Relaxed structures from a DFT study of randomly placed Ti vacancies in Al3Ti (I4/mmm); D022 structure, 6.2 per 100 lattice sites, or 25% of the Ti sites

They can include metastable forms, forms that only their symmetry keeps from distorting, and reference structures, such as a clean host or a free molecule. Many lattices were held, and may come from another functional. Learned potentials proposed many of the starting structures, and made any amorphous part.

A periodic cell (144 Al and 36 Ti atoms), relaxed in PBEsol with the lattice free:
180
Lattice="-7.6611 7.6699 -8.418 3.8406 11.4915 8.397 11.4844 3.8462 -8.4015" pbc="T T T"
Al 7.553 7.78 -12.625
Ti 1.903 9.586 -12.649
Al 3.912 11.401 -12.616
Al -0.002 11.512 -12.613
Ti 1.927 13.414 -12.595
Ti 5.709 13.425 -12.611
Al 3.82 15.335 -12.595
Al 5.79 15.343 -10.554
Al 5.768 19.156 -10.562
Al 5.735 7.634 -10.49
Al 1.913 7.677 -10.519
Al -3.77 9.585 -10.52
Al 0.014 9.586 -10.495
Al 3.774 9.595 -10.488
Al 7.675 9.59 -10.504
Al -1.895 11.512 -10.503
Al 1.894 11.519 -10.499
Al 5.734 11.537 -10.495
Al -0.017 13.413 -10.468
Al 3.81 13.375 -10.539
Al 7.634 13.415 -10.525
Ti 7.659 11.529 -8.456
Ti 7.668 15.344 -8.455
Ti 7.677 19.153 -8.477
Al 5.743 5.745 -8.4
Al 1.916 5.76 -8.387
Al 9.567 5.763 -8.425
Ti -3.845 7.676 -8.405
Ti 0.016 7.672 -8.37
Ti 3.831 7.672 -8.4
Ti 7.64 7.683 -8.412
Al -1.906 9.587 -8.375
Al 1.909 9.605 -8.386
Al 5.737 9.605 -8.439
Al 9.568 9.593 -8.415
Ti -3.826 11.493 -8.416
Ti 3.825 11.51 -8.41
Al 2.001 13.519 -8.366
Al 5.674 13.51 -8.437
Al 5.594 17.241 -8.449
Al 2.063 17.275 -8.395
Ti -0.005 11.544 -8.336
Ti 0.001 15.347 -8.345
Al 7.669 13.395 -6.352
Al 7.663 17.261 -6.359
Al 9.567 19.133 -6.389
Al 7.612 21.087 -6.393
Al 5.748 3.843 -6.291
Al 9.577 3.853 -6.317
Al -3.815 5.748 -6.344
Al -0.037 5.749 -6.302
Al 3.875 5.756 -6.289
Al 7.656 5.762 -6.3
Al 11.474 5.754 -6.306
Al -1.922 7.647 -6.306
Al -5.758 7.685 -6.338
Al 1.928 7.706 -6.304
Al 5.744 7.684 -6.291
Al 9.568 7.675 -6.305
Al -3.885 9.589 -6.302
Al 0.026 9.582 -6.265
Al 3.852 9.6 -6.278
Al 7.66 9.584 -6.305
Al 11.471 9.587 -6.298
Al -1.909 11.492 -6.333
Al 1.916 11.468 -6.29
Al 5.748 11.509 -6.315
Al 9.582 11.497 -6.309
Al 0.015 13.403 -6.309
Al 3.867 13.404 -6.313
Al -1.916 15.322 -6.27
Al 5.798 15.349 -6.323
Al 9.532 15.349 -6.31
Al 1.91 15.37 -6.306
Al 0.045 17.266 -6.312
Al 3.846 17.252 -6.255
Al 5.787 19.154 -6.333
Al -3.837 13.37 -6.229
Al 11.585 15.26 -4.257
Al 3.685 3.817 -4.181
Al 0.159 3.854 -4.217
Ti -1.913 5.727 -4.213
Ti 5.734 5.746 -4.174
Al 3.74 7.585 -4.169
Al -3.836 7.663 -4.211
Al 0.001 7.653 -4.207
Al 7.655 7.665 -4.187
Ti 1.932 9.596 -4.156
Ti 5.729 9.57 -4.195
Ti 9.58 9.589 -4.168
Ti 13.384 9.571 -4.205
Al -3.721 11.457 -4.208
Al 7.652 11.501 -4.215
Al -0.041 11.563 -4.158
Al 3.773 11.58 -4.2
Al 11.558 11.587 -4.181
Ti 5.755 13.437 -4.23
Ti 9.567 13.423 -4.214
Al 3.746 15.248 -4.247
Al 0.013 15.289 -4.217
Al 7.664 15.347 -4.221
Ti 9.598 17.233 -4.244
Ti 1.942 17.282 -4.234
Ti 5.746 17.26 -4.239
Al 3.844 19.178 -4.244
Al 7.77 19.262 -4.233
Ti 1.929 21.08 -4.224
Al 11.482 9.598 -2.17
Al 0.045 17.268 -2.159
Al -0.036 1.941 -2.137
Al -1.944 3.833 -2.129
Al -0.04 5.735 -2.101
Al 3.871 5.717 -2.102
Al -1.927 7.632 -2.103
Al 1.91 7.696 -2.077
Al 5.779 7.671 -2.114
Al 9.524 7.67 -2.082
Al 0.015 9.551 -2.14
Al 3.864 9.632 -2.121
Al 7.649 9.589 -2.06
Al -1.893 11.49 -2.093
Al 1.951 11.486 -2.109
Al 5.766 11.499 -2.106
Al 9.526 11.496 -2.112
Al -3.854 13.417 -2.142
Al 0.014 13.41 -2.122
Al 3.902 13.431 -2.081
Al 7.653 13.442 -2.093
Al 11.461 13.448 -2.129
Al -1.915 15.322 -2.144
Al 5.753 15.348 -2.121
Al 9.572 15.343 -2.108
Al 1.951 15.373 -2.119
Al 13.399 15.364 -2.134
Al 11.483 17.248 -2.14
Al 3.861 17.259 -2.12
Al 7.657 17.253 -2.122
Al -1.898 19.182 -2.092
Al 1.951 19.161 -2.122
Al 1.92 3.841 -2.019
Al -1.822 9.649 -0.057
Al -1.833 13.33 -0.061
Al 13.313 13.312 -0.063
Ti -0.011 15.344 -0.084
Al 1.904 1.918 -0.009
Ti 0.013 3.845 -0.022
Al 2.023 5.839 -0.014
Ti 0.009 7.647 -0.012
Al 5.668 9.493 0.036
Al 1.926 9.591 0.031
Ti 3.855 11.517 0.029
Ti 7.652 11.485 0.023
Al 1.832 13.336 -0.04
Al 9.655 13.334 0
Al 5.763 13.414 0.011
Ti 3.838 15.314 -0.026
Ti 7.661 15.328 0.034
Ti 11.504 15.332 -0.034
Al -1.909 17.237 -0.045
Al 1.926 17.25 -0.017
Al 5.645 5.848 0.064
Al 5.746 11.508 2.05
Al 5.75 15.331 2.031
Al 1.887 3.828 2.105
Al 1.894 7.646 2.13
Al -0.034 9.571 2.062
Al 3.818 9.585 2.105
Al 1.928 11.521 2.099
Al 9.554 11.5 2.122
Al 3.786 13.44 2.087
Al 7.719 13.429 2.105
Al -0.002 13.47 2.106
Al 11.511 13.456 2.099
Al 1.921 15.339 2.075
Al 3.845 7.736 4.153
Al 3.897 11.502 4.185
Al 7.532 11.507 4.183
Ti 1.906 13.461 4.167
Al 3.825 9.582 6.266
Ti 3.826 11.459 8.33

A periodic cell (144 Al and 36 Ti atoms), relaxed in PBEsol with the lattice free:
180
Lattice="13.3595 -1.9068 -4.2089 -1.9098 5.7514 -12.6446 5.7349 13.4107 4.2099" pbc="T T T"
Al 9.536 3.824 -14.766
Al 7.583 5.752 -14.772
Al 11.493 5.756 -14.768
Al 13.319 7.684 -14.699
Ti 1.907 5.732 -12.66
Al 7.72 3.937 -12.629
Al 11.347 3.928 -12.631
Ti -1.894 5.779 -12.622
Ti 5.703 5.766 -12.65
Al 7.705 7.594 -12.607
Al 11.368 7.579 -12.609
Al 3.726 7.721 -12.645
Ti 5.71 9.584 -12.624
Ti 9.549 9.59 -12.597
Ti 13.353 9.577 -12.641
Al 7.633 11.493 -12.641
Al 11.456 11.498 -12.62
Ti 13.391 13.383 -12.64
Al 15.273 15.35 -12.639
Al 5.671 7.675 -10.56
Al 13.417 7.665 -10.561
Al 11.453 9.581 -10.581
Al 5.751 11.503 -10.58
Al 3.831 13.439 -10.593
Al 11.464 13.455 -10.558
Al 11.464 1.929 -10.524
Al 1.915 3.838 -10.532
Al 5.697 3.823 -10.522
Al 9.541 3.8 -10.461
Al -0.009 5.729 -10.53
Al 3.831 5.743 -10.523
Al 7.603 5.733 -10.503
Al 11.468 5.744 -10.499
Al 1.905 7.612 -10.492
Al 9.541 7.686 -10.527
Al 3.829 9.58 -10.541
Al 7.622 9.599 -10.517
Al 15.239 9.596 -10.47
Al 1.923 11.499 -10.482
Al 9.505 11.493 -10.526
Al 13.415 11.52 -10.546
Al 7.641 13.435 -10.527
Al 15.268 13.442 -10.536
Al 9.548 15.327 -10.537
Al 13.372 15.334 -10.521
Al 11.473 17.224 -10.546
Al 9.519 5.9 -8.455
Al 1.992 9.654 -8.451
Al 5.644 13.325 -8.451
Ti 3.821 15.334 -8.462
Ti 7.636 15.31 -8.452
Al 9.439 1.836 -8.425
Al 13.354 1.937 -8.417
Ti -0.019 3.849 -8.433
Ti 3.846 3.832 -8.388
Ti 11.417 3.845 -8.442
Ti 7.641 3.852 -8.413
Al 1.907 5.741 -8.413
Al 5.81 5.838 -8.406
Al 13.294 5.833 -8.413
Ti 0.008 7.674 -8.426
Ti 3.797 7.654 -8.424
Al 9.674 9.549 -8.352
Al 5.683 9.621 -8.43
Al 13.229 9.578 -8.43
Ti 7.647 11.505 -8.409
Ti 15.3 11.488 -8.448
Al 2.019 13.314 -8.445
Al 9.637 13.339 -8.415
Al 13.275 13.311 -8.391
Ti 11.483 15.341 -8.42
Ti 15.249 15.31 -8.411
Al 5.731 17.243 -8.442
Al 9.554 17.228 -8.434
Al 7.639 9.556 -6.468
Al 5.711 3.845 -6.412
Al 15.237 5.747 -6.373
Al 5.726 7.659 -6.383
Al 15.314 13.43 -6.356
Al 13.355 15.389 -6.367
Al 9.585 0.008 -6.28
Al 13.356 0.005 -6.3
Al 3.788 1.932 -6.34
Al 11.449 1.932 -6.315
Al 7.642 1.964 -6.271
Al 1.907 3.83 -6.297
Al 9.545 3.836 -6.309
Al 13.361 3.84 -6.314
Al 0.004 5.743 -6.315
Al 7.665 5.723 -6.298
Al 11.444 5.722 -6.306
Al 3.777 5.755 -6.306
Al 1.909 7.649 -6.292
Al 13.41 7.694 -6.298
Al 3.806 9.538 -6.305
Al 11.45 9.597 -6.253
Al 15.283 9.608 -6.333
Al 5.756 11.528 -6.32
Al 9.535 11.513 -6.316
Al 13.382 11.473 -6.344
Al 17.17 11.499 -6.328
Al 7.646 13.438 -6.338
Al 11.471 13.442 -6.288
Al 3.814 13.466 -6.3
Al 5.743 15.329 -6.345
Al 9.562 15.327 -6.326
Al 3.826 17.235 -6.318
Al 9.529 7.687 -6.246
Al 7.534 7.808 -4.29
Al 3.918 11.419 -4.257
Al 11.472 11.493 -4.257
Al 11.458 0.026 -4.174
Al 7.515 0.102 -4.234
Ti 9.523 1.928 -4.187
Ti 13.375 1.938 -4.191
Ti 1.935 1.95 -4.197
Al 4.025 3.814 -4.171
Al 11.441 3.848 -4.212
Al 7.451 3.864 -4.209
Ti 1.926 5.736 -4.174
Ti 9.518 5.768 -4.243
Ti 13.362 5.76 -4.227
Al 15.379 7.577 -4.23
Al 3.968 7.672 -4.187
Al 11.394 7.733 -4.225
Ti 1.927 9.576 -4.217
Ti 13.396 9.555 -4.234
Al 7.659 11.338 -4.242
Al 15.182 11.591 -4.222
Ti 5.746 13.416 -4.236
Ti 9.546 13.42 -4.221
Ti 17.18 13.425 -4.202
Al 3.828 15.332 -4.222
Al 7.645 15.336 -4.216
Al 11.563 15.25 -4.184
Al 3.862 5.754 -2.236
Al 3.812 9.616 -2.159
Al 11.461 13.38 -2.153
Al 5.735 -0.064 -2.077
Al 3.804 1.884 -2.127
Al 7.664 1.931 -2.062
Al 11.454 1.967 -2.102
Al 1.879 3.835 -2.123
Al 9.538 3.843 -2.107
Al 13.368 3.841 -2.107
Al 7.655 5.754 -2.111
Al 11.463 5.756 -2.113
Al 15.248 5.752 -2.095
Al 9.542 7.633 -2.133
Al 5.726 7.662 -2.056
Al 13.365 7.672 -2.132
Al 17.179 7.713 -2.081
Al 7.622 9.572 -2.074
Al 11.488 9.576 -2.112
Al 15.284 9.585 -2.132
Al 9.553 11.532 -2.12
Al 13.38 11.459 -2.096
Al 17.191 11.501 -2.112
Al 5.742 11.56 -2.117
Al 7.657 13.415 -2.122
Al 5.727 15.33 -2.112
Al 5.687 3.847 -1.953
Ti 11.459 11.475 -0.051
Al 2.019 2.02 0.004
Al 2.073 5.765 -0.013
Al 5.551 5.769 0.011
Ti 7.63 7.656 -0.041
Ti 11.464 7.66 -0.002
Al 5.639 9.522 -0.034
Al 9.544 9.572 -0.045
Al 13.387 9.575 -0.016
Ti 3.824 11.523 -0.028
Ti 7.621 11.489 -0.039
Ti 15.264 11.541 -0.003
Al 5.743 13.43 -0.003
Al 9.624 13.48 -0.02
Al 7.635 9.583 2.082
Al 5.739 11.494 2.087
Al 9.54 11.493 2.075
Al 7.639 13.411 2.094

A periodic cell (144 Al and 36 Ti atoms), relaxed in PBEsol with the lattice free:
180
Lattice="-1.9123 -13.3699 -4.2152 13.4119 -1.9138 -4.2142 5.7488 -5.73 12.6402" pbc="T T T"
Al 9.53 -15.272 -6.281
Al 7.688 -13.356 -6.307
Al 11.508 -13.319 -6.329
Al 9.572 -11.462 -6.338
Al 11.49 -9.56 -6.329
Al 7.569 -15.387 -4.208
Al 11.481 -15.286 -4.242
Ti 5.748 -13.386 -4.191
Ti 9.562 -13.38 -4.208
Al 3.819 -11.457 -4.204
Al 11.507 -11.457 -4.215
Al 7.588 -11.387 -4.197
Ti 9.574 -9.556 -4.215
Al 7.586 -7.727 -4.22
Al 11.502 -7.644 -4.21
Ti 9.57 -5.727 -4.217
Al 11.605 -3.73 -4.212
Al 1.865 -11.452 -2.19
Al 5.747 -11.452 -2.178
Al 5.755 -3.831 -2.152
Al 11.484 -17.195 -2.118
Al 9.597 -15.273 -2.1
Al 13.415 -15.291 -2.124
Al 5.758 -15.224 -2.055
Al -0.03 -13.372 -2.072
Al 3.859 -13.387 -2.133
Al 7.676 -13.41 -2.13
Al 11.51 -13.39 -2.101
Al 9.619 -11.479 -2.14
Al 13.394 -11.462 -2.123
Al 11.493 -9.552 -2.086
Al 0.011 -9.539 -2.113
Al 3.818 -9.538 -2.116
Al 7.694 -9.54 -2.09
Al 13.392 -7.658 -2.15
Al 1.893 -7.632 -2.098
Al 9.606 -7.65 -2.097
Al 3.821 -5.79 -2.132
Al 7.678 -5.785 -2.137
Al 11.49 -5.745 -2.106
Al 13.386 -3.865 -2.092
Al 9.632 -3.834 -2.15
Al 7.678 -1.879 -2.09
Al 5.752 -7.596 -2.046
Ti 0.015 -15.25 -0.053
Al 2.029 -13.266 -0.052
Al 9.597 -17.193 0.011
Al 13.416 -17.188 -0.004
Ti 3.827 -15.291 -0.006
Ti 7.666 -15.285 0.042
Ti 11.49 -15.258 0.025
Al 13.417 -13.366 0.012
Al 9.491 -13.273 0.015
Al 5.728 -13.191 0.032
Ti -0.004 -11.473 -0.033
Ti 11.513 -11.458 0.027
Al 5.751 -9.738 -0.041
Al 2.002 -9.639 -0.015
Al 9.517 -9.627 -0.002
Al 13.509 -9.451 0.003
Ti 3.874 -7.657 -0.005
Ti 7.636 -7.673 -0.02
Ti 0.035 -7.626 0.015
Ti 11.481 -7.625 -0.004
Al 13.496 -5.815 -0.02
Al 2.019 -5.665 0.025
Al 9.486 -5.661 -0.002
Al 5.786 -5.593 -0.011
Ti 0.024 -3.825 0.006
Ti 11.498 -3.843 -0.009
Al 5.682 -2.029 0.009
Al 1.979 -1.82 0.008
Al 5.756 -15.27 2.03
Al 7.661 -13.357 2.032
Al 11.506 -13.38 2.03
Al 1.91 -7.691 2.048
Al 13.406 -19.097 2.115
Al 7.706 -17.193 2.128
Al 11.502 -17.204 2.12
Al 15.318 -17.188 2.115
Al 1.907 -15.271 2.092
Al 9.609 -15.317 2.129
Al 13.404 -15.315 2.107
Al 3.809 -13.39 2.092
Al 15.378 -13.356 2.062
Al 1.866 -11.454 2.124
Al 13.405 -11.412 2.078
Al 15.345 -9.591 2.133
Al 3.858 -9.519 2.13
Al 7.656 -9.517 2.123
Al 11.499 -9.549 2.099
Al 5.752 -7.658 2.096
Al 9.599 -7.646 2.085
Al 13.387 -7.642 2.118
Al 3.881 -5.751 2.068
Al 7.662 -5.782 2.113
Al 11.498 -5.729 2.091
Al 15.329 -5.703 2.115
Al 1.908 -3.794 2.057
Al 9.621 -3.822 2.143
Al 5.763 -11.49 2.198
Al 9.616 -11.445 2.161
Al 5.771 -3.811 2.178
Al 3.839 -1.909 2.165
Al 15.41 -19.171 4.209
Al 11.5 -19.099 4.226
Ti 13.398 -17.182 4.233
Al 4.018 -15.28 4.204
Al 7.554 -15.188 4.232
Al 15.24 -15.203 4.215
Ti 1.921 -13.37 4.202
Al 7.7 -11.636 4.174
Al 11.514 -11.614 4.208
Al 15.23 -11.563 4.209
Al 3.912 -11.541 4.194
Ti 1.94 -9.57 4.199
Ti 5.763 -9.573 4.187
Ti 9.574 -9.578 4.203
Ti 13.41 -9.55 4.203
Al 7.659 -7.656 4.211
Al 11.485 -7.651 4.2
Al 15.327 -7.654 4.185
Al 3.767 -7.558 4.196
Ti 13.422 -5.751 4.188
Ti 5.769 -5.704 4.224
Ti 9.564 -5.717 4.221
Ti 17.244 -5.736 4.219
Al 3.724 -3.912 4.192
Al 7.669 -3.804 4.229
Ti 9.602 -17.164 4.251
Al 11.497 -15.093 4.26
Al 9.606 -19.112 6.342
Al 3.812 -17.15 6.309
Al 7.668 -17.161 6.335
Al 11.498 -17.23 6.303
Al 9.565 -15.288 6.279
Al 13.425 -15.306 6.313
Al 3.773 -13.378 6.333
Al 17.24 -11.462 6.318
Al 5.755 -11.426 6.317
Al 9.575 -11.414 6.317
Al 13.406 -11.415 6.336
Al 7.667 -9.553 6.305
Al 15.341 -9.563 6.315
Al 3.845 -9.55 6.297
Al 11.493 -9.547 6.304
Al 5.755 -7.655 6.32
Al 17.194 -7.652 6.286
Al 9.58 -7.632 6.345
Al 13.422 -7.642 6.32
Al 7.664 -5.763 6.317
Al 11.502 -5.749 6.338
Al 5.687 -3.799 6.307
Al 5.746 -15.279 6.388
Al 11.507 -13.376 6.4
Al 15.37 -13.368 6.356
Al 7.673 -13.347 6.389
Al 3.884 -5.737 6.352
Al 5.712 -17.339 8.373
Ti 3.828 -15.26 8.398
Ti 7.627 -15.274 8.391
Al 9.665 -13.471 8.417
Al 5.741 -13.363 8.41
Ti 3.832 -11.469 8.404
Ti 7.683 -11.479 8.414
Ti 11.494 -11.452 8.416
Al 5.752 -9.556 8.437
Al 9.572 -9.55 8.448
Al 13.412 -9.542 8.438
Ti 3.832 -7.637 8.423
Ti 15.327 -7.648 8.431
Al 5.827 -5.65 8.445
Ti 7.671 -7.638 8.476
Ti 11.482 -7.623 8.477
Al 9.509 -5.629 8.463
Al 5.743 -11.477 10.541
Al 7.636 -9.567 10.531
Al 5.745 -7.671 10.524
Al 9.578 -7.627 10.509
Al 7.657 -5.728 10.506
